Relaxed point defects in Mg2SnS4 (Pnma)

Each is one defect in a periodic cell, named by the atoms that it adds and removes. Nearby atoms may have rearranged, and its site needn't be the most stable one. Unless it was free, the lattice is the bulk crystal's, which may come from another functional.

One S vacancy (Mg16S31Sn8, charge +2), relaxed in r2SCAN:
55
Lattice="0 7.5426 -6.2412 0 7.5426 6.2412 13.0105 0 0" pbc="T T T"
Mg 0.105 7.421 -6.08
S 5.558 5.686 -4.678
S 8.738 7.523 -4.686
S 12.064 5.588 -4.606
S 2.224 7.457 -4.605
S 5.227 9.466 -4.342
Sn 1.219 5.543 -3.53
Mg 9.973 5.728 -3.161
Mg 6.558 7.59 -3.18
Mg 6.531 3.796 -3.105
Mg 3.105 9.126 -2.899
Sn 11.856 9.417 -2.697
S 7.708 5.686 -1.917
S 4.305 3.737 -1.582
S 10.855 7.558 -1.553
S 0.989 9.398 -1.587
S 7.529 9.459 -1.626
S 4.296 11.226 -1.617
S 10.835 11.267 -1.576
S 7.491 1.88 -1.544
S 10.67 3.69 -1.539
S 4.445 7.544 -1.547
S 1.302 13.056 -1.173
S 1.24 5.454 -1.123
Sn 5.323 1.868 -0.468
Sn 5.436 9.47 -0.454
Mg 3.611 5.756 -0.086
Mg 0.038 7.489 -0.087
Mg 12.621 3.917 -0.029
Mg 9.496 9.431 -0.025
Mg 12.97 11.29 -0.011
Mg 3.586 13.201 -0.012
Mg 9.376 1.999 0.14
Sn 7.606 5.708 0.442
Sn 7.689 13.194 0.441
S 11.86 1.862 1.14
S 11.798 9.392 1.162
S 2.153 7.453 1.516
S 2.218 11.315 1.464
S 8.629 3.853 1.606
S 5.472 5.666 1.584
S 12.038 5.663 1.573
S 8.666 7.524 1.587
S 8.716 11.362 1.59
S 5.375 9.449 1.902
Mg 9.932 5.581 3.027
Mg 3.095 9.444 2.995
Mg 6.458 3.795 3.126
Mg 6.508 7.55 3.133
Sn 0.567 6.689 3.174
Sn 11.764 9.502 3.508
S 7.702 5.674 4.325
S 11.205 7.34 4.471
S 0.987 9.167 4.457
S 4.297 7.58 4.622

One S vacancy (Mg16S31Sn8, charge -2), loosely relaxed in r2SCAN:
55
Lattice="0 7.5426 -6.2412 0 7.5426 6.2412 13.0105 0 0" pbc="T T T"
S 2.173 7.531 -4.713
S 12.007 5.711 -4.611
S 8.66 7.546 -4.56
S 5.341 9.43 -4.372
Sn 1.158 5.644 -3.581
Mg 3.083 9.429 -3.241
Mg 6.511 7.549 -3.115
Mg 6.509 11.313 -3.116
Mg 10.017 5.618 -2.957
Sn 12.474 9.424 -2.554
S 7.641 5.665 -1.877
S 10.873 7.615 -1.677
S 10.87 11.233 -1.672
S 4.297 3.741 -1.597
S 4.256 7.619 -1.612
S 4.259 11.24 -1.612
S 7.484 9.43 -1.548
S 10.711 3.902 -1.255
S 1.21 5.667 -1.204
S 1.212 13.186 -1.205
Sn 5.342 1.889 -0.504
Sn 5.352 9.428 -0.455
Mg 12.918 0.128 -0.079
Mg 12.917 3.64 -0.081
Mg 9.861 9.423 -0.127
Mg 3.513 5.652 0.035
Mg 12.691 7.26 -0.04
Mg 12.695 11.588 -0.042
Mg 3.515 13.207 0.032
Mg 9.628 1.888 0.093
Sn 7.769 5.64 0.493
Sn 7.772 13.228 0.491
S 12.265 9.425 0.784
S 11.828 1.886 1.288
S 2.179 3.784 1.53
S 2.266 7.436 1.523
S 2.27 11.418 1.519
S 12.006 5.591 1.632
S 5.574 5.69 1.561
S 8.778 7.531 1.589
S 8.776 11.335 1.59
S 5.578 13.178 1.559
S 8.66 3.781 1.684
S 5.263 9.431 1.914
Sn 1.156 5.667 2.661
Mg 6.542 7.567 3.1
Mg 2.814 9.427 3.132
Mg 6.544 11.297 3.098
Mg 10.018 5.687 3.287
Sn 11.288 9.433 3.383
S 7.637 5.655 4.362
S 0.718 9.429 4.497
S 4.292 7.579 4.647
S 7.495 9.429 4.672
S 10.716 7.413 4.978

One S vacancy (Mg16S31Sn8, charge -1, atomic moments summing to 0.6 μB), relaxed in r2SCAN:
55
Lattice="0 7.5426 -6.2412 0 7.5426 6.2412 13.0105 0 0" pbc="T T T"
S 2.17 7.523 -4.709
S 11.994 5.732 -4.632
S 8.668 7.518 -4.614
S 5.349 9.43 -4.392
Sn 1.143 5.651 -3.577
Mg 3.109 9.429 -3.251
Mg 6.508 7.544 -3.137
Mg 10.004 5.664 -3.01
Sn 12.422 9.427 -2.554
S 7.662 5.665 -1.893
S 4.302 3.749 -1.62
S 4.247 7.615 -1.627
S 10.865 7.615 -1.632
S 7.467 9.429 -1.576
S 4.25 11.246 -1.629
S 10.865 11.239 -1.628
S 10.769 3.819 -1.387
S 1.187 5.67 -1.204
S 1.189 13.184 -1.208
Sn 5.336 1.889 -0.522
Sn 5.333 9.431 -0.474
Mg 9.704 9.429 -0.147
Mg 12.95 0.102 -0.006
Mg 12.951 3.668 -0.01
Mg 3.494 5.664 0.008
Mg 12.713 7.302 0.007
Mg 12.726 11.546 0.007
Mg 3.493 13.202 0.006
Mg 9.588 1.887 0.053
Sn 7.716 5.662 0.478
Sn 7.714 13.201 0.477
S 12.05 9.426 0.936
S 11.8 1.888 1.287
S 2.173 3.793 1.536
S 2.173 7.474 1.493
S 2.172 11.384 1.492
S 8.668 3.803 1.631
S 11.994 5.575 1.615
S 5.538 5.684 1.554
S 8.729 7.536 1.579
S 8.726 11.328 1.583
S 5.537 13.184 1.555
S 5.26 9.431 1.894
Sn 1.145 5.664 2.663
Mg 6.505 3.776 3.103
Mg 6.53 7.563 3.094
Mg 2.898 9.431 3.103
Mg 6.53 11.3 3.094
Mg 10.005 5.644 3.237
Sn 11.632 9.429 3.491
S 7.659 5.654 4.347
S 4.299 7.569 4.624
S 0.881 9.428 4.62
S 7.493 9.43 4.657
S 10.775 7.494 4.852

One S vacancy (Mg32S63Sn16), relaxed in r2SCAN:
111
Lattice="0 -7.5426 -12.4824 0 7.5426 -12.4824 13.0105 -7.5426 0" pbc="T T T"
Sn 1.187 -1.875 -22.319
Mg 6.494 -3.78 -21.847
Sn 11.796 -5.656 -21.354
S 7.725 -1.945 -20.583
S 4.32 0.07 -20.463
S 7.474 -5.656 -20.288
S 4.313 -3.806 -20.337
S 10.799 -7.518 -20.219
S 10.799 -3.793 -20.219
S 0.92 1.887 -20.211
S 1.197 -1.879 -19.949
Sn 5.33 -5.655 -19.178
Mg 12.977 -7.563 -18.69
Mg 9.479 -5.655 -18.678
Mg 0.012 -3.779 -18.714
Mg 12.978 -3.749 -18.691
Mg 3.489 -1.918 -18.736
Sn 7.659 -1.922 -18.21
S 11.797 -5.656 -17.48
S 12.038 -9.444 -17.156
S 2.189 -3.767 -17.198
S 5.501 -1.894 -17.154
S 2.187 -0.04 -17.216
S 8.686 -7.556 -17.071
S 8.685 -3.756 -17.07
S 5.316 -5.655 -16.823
Sn 1.189 -1.908 -16.07
Mg 10.007 -9.421 -15.587
Mg 10.007 -1.891 -15.587
Mg 6.484 -0.002 -15.62
Mg 2.986 1.887 -15.623
Mg 6.465 -7.486 -15.473
Mg 3.094 -5.656 -15.477
Mg 6.464 -3.825 -15.472
Sn 11.822 -5.657 -15.116
S 7.694 -9.435 -14.382
S 7.694 -1.876 -14.382
S 4.313 0.035 -14.107
S 7.469 1.888 -14.073
S 4.313 3.74 -14.106
S 10.808 -11.349 -13.996
S 4.343 -7.453 -14.033
S 10.825 -7.524 -13.982
S 0.96 -5.656 -14.021
S 7.425 -5.656 -13.979
S 4.343 -3.859 -14.031
S 10.825 -3.789 -13.982
S 10.808 0.036 -13.996
S 0.971 1.887 -14.037
S 1.187 -1.888 -13.701
S 1.187 5.661 -13.701
Sn 5.325 1.887 -12.969
Mg 3.523 -9.352 -12.569
Mg 3.523 -1.959 -12.569
Mg 12.998 -15.074 -12.487
Mg 12.998 -11.324 -12.487
Sn 5.332 -5.657 -12.518
Mg 9.454 -5.656 -12.525
Mg 0.001 0.003 -12.478
Mg 9.492 1.887 -12.485
Mg 0.001 3.77 -12.478
Sn 7.662 -9.419 -12.021
Sn 7.662 -1.892 -12.021
S 11.789 -5.656 -11.264
S 11.792 -13.198 -11.238
S 2.189 -7.528 -10.952
S 2.189 -3.783 -10.951
S 2.205 -0.049 -10.981
S 2.205 3.824 -10.981
S 8.675 -11.276 -10.882
S 5.519 -9.38 -10.909
S 12.041 -9.438 -10.924
S 8.658 -7.562 -10.863
S 8.658 -3.749 -10.862
S 5.518 -1.931 -10.908
S 12.041 -1.874 -10.924
S 8.675 -0.036 -10.882
S 5.3 1.887 -10.6
Sn 1.187 -1.892 -9.836
Mg 6.494 0.012 -9.364
Mg 2.995 1.887 -9.384
Mg 10.014 -9.433 -9.35
Mg 6.568 -7.653 -9.288
Mg 2.831 -5.655 -9.289
Mg 6.568 -3.659 -9.287
Mg 10.014 -1.878 -9.349
Sn 11.844 -5.656 -8.902
S 7.725 -1.823 -8.101
S 4.322 -3.837 -7.98
S 7.448 -5.656 -7.92
S 4.313 0.038 -7.854
S 10.818 -7.507 -7.76
S 10.817 -3.805 -7.76
S 0.98 1.887 -7.802
S 1.197 -1.89 -7.467
Sn 5.32 -5.655 -6.764
Mg 9.507 -5.656 -6.258
Mg 3.489 -1.85 -6.253
Mg 0.012 0.01 -6.232
Sn 7.659 -1.847 -5.728
S 11.8 -5.656 -5.021
S 12.038 -9.412 -4.674
S 8.67 -7.567 -4.657
S 2.187 -3.729 -4.734
S 8.669 -3.744 -4.657
S 5.501 -1.873 -4.672
S 2.189 -0.002 -4.715
S 5.292 -5.656 -4.401
Sn 1.188 -1.862 -3.587
Mg 6.484 -3.766 -3.138
Sn 11.834 -5.657 -2.653

One S vacancy (Mg32S63Sn16, charge +1, atomic moments summing to 0.6 μB), relaxed in r2SCAN:
111
Lattice="0 -7.5426 -12.4824 0 7.5426 -12.4824 13.0105 -7.5426 0" pbc="T T T"
Sn 1.188 -1.865 -22.324
Mg 6.488 -3.783 -21.863
Sn 11.79 -5.656 -21.367
S 7.749 -1.976 -20.586
S 4.326 0.074 -20.474
S 7.473 -5.657 -20.301
S 4.312 -3.8 -20.348
S 10.8 -7.521 -20.229
S 10.8 -3.792 -20.228
S 0.906 1.886 -20.209
S 1.196 -1.872 -19.956
Sn 5.327 -5.656 -19.202
Mg 3.491 -1.897 -18.762
Mg 12.969 -7.561 -18.696
Mg 9.486 -5.656 -18.708
Mg 12.97 -3.752 -18.697
Sn 7.677 -1.905 -18.222
S 11.79 -5.656 -17.486
S 12.031 -9.442 -17.163
S 2.191 -3.746 -17.221
S 5.511 -1.881 -17.174
S 2.187 -0.039 -17.228
S 8.689 -7.558 -17.088
S 8.689 -3.755 -17.088
S 5.298 -5.656 -16.836
Sn 1.179 -1.893 -16.079
Mg 10.012 -9.428 -15.582
Mg 6.487 -7.53 -15.59
Mg 2.994 -5.656 -15.612
Mg 6.487 -3.783 -15.589
Mg 10.012 -1.886 -15.582
Mg 6.494 0.003 -15.619
Mg 2.982 1.887 -15.634
Sn 11.824 -5.657 -15.12
S 7.69 -9.427 -14.391
S 7.69 -1.886 -14.391
S 4.3 -7.511 -14.105
S 4.3 -3.803 -14.103
S 4.313 0.033 -14.11
S 7.474 1.887 -14.078
S 4.314 3.741 -14.11
S 10.811 -11.347 -13.998
S 10.812 -7.515 -13.981
S 0.965 -5.657 -14.043
S 7.469 -5.657 -14.04
S 10.811 -3.799 -13.981
S 10.811 0.032 -13.998
S 0.976 1.886 -14.044
S 1.194 -1.891 -13.71
S 1.193 5.663 -13.71
Sn 5.331 1.887 -12.977
Sn 5.312 -5.658 -12.885
Mg 13.002 -11.326 -12.499
Mg 3.5 -9.427 -12.523
Mg 9.504 -5.657 -12.485
Mg 3.5 -1.885 -12.522
Mg 0.003 0 -12.491
Mg 9.497 1.886 -12.494
Mg 0.003 3.772 -12.491
Sn 7.663 -9.409 -12.028
Sn 7.663 -1.903 -12.028
S 11.798 -13.199 -11.25
S 11.812 -5.656 -11.268
S 2.204 -7.527 -10.965
S 2.205 -3.785 -10.965
S 2.198 -0.048 -10.98
S 2.199 3.821 -10.981
S 8.674 -11.267 -10.893
S 12.046 -9.442 -10.939
S 5.522 -9.342 -10.916
S 8.641 -7.546 -10.867
S 8.64 -3.767 -10.867
S 5.523 -1.969 -10.915
S 12.047 -1.871 -10.938
S 8.674 -0.047 -10.893
S 5.294 1.887 -10.612
Sn 1.187 -1.905 -9.842
Mg 10.03 -9.434 -9.361
Mg 10.03 -1.879 -9.361
Mg 6.487 0.013 -9.38
Mg 2.993 1.887 -9.383
Mg 2.794 -5.656 -9.274
Mg 6.6 -7.683 -9.232
Mg 6.599 -3.631 -9.232
Sn 11.841 -5.656 -8.904
S 7.749 -1.795 -8.104
S 4.327 -3.843 -7.992
S 7.449 -5.657 -7.907
S 4.312 0.03 -7.865
S 10.816 -7.51 -7.769
S 10.814 -3.803 -7.768
S 0.976 1.887 -7.804
S 1.196 -1.897 -7.474
Sn 5.316 -5.656 -6.762
Mg 9.516 -5.657 -6.26
Mg 3.491 -1.872 -6.279
Mg 0 0.003 -6.247
Mg 0 3.77 -6.247
Sn 7.677 -1.866 -5.74
S 11.805 -5.657 -5.031
S 12.031 -9.414 -4.681
S 8.68 -7.563 -4.654
S 8.68 -3.75 -4.654
S 2.188 -3.731 -4.747
S 5.51 -1.888 -4.691
S 2.19 -0.024 -4.738
S 5.294 -5.656 -4.4
Sn 1.179 -1.878 -3.596
Mg 6.495 -3.773 -3.137
Sn 11.828 -5.657 -2.662
Mg 13.002 -7.53 -0.016
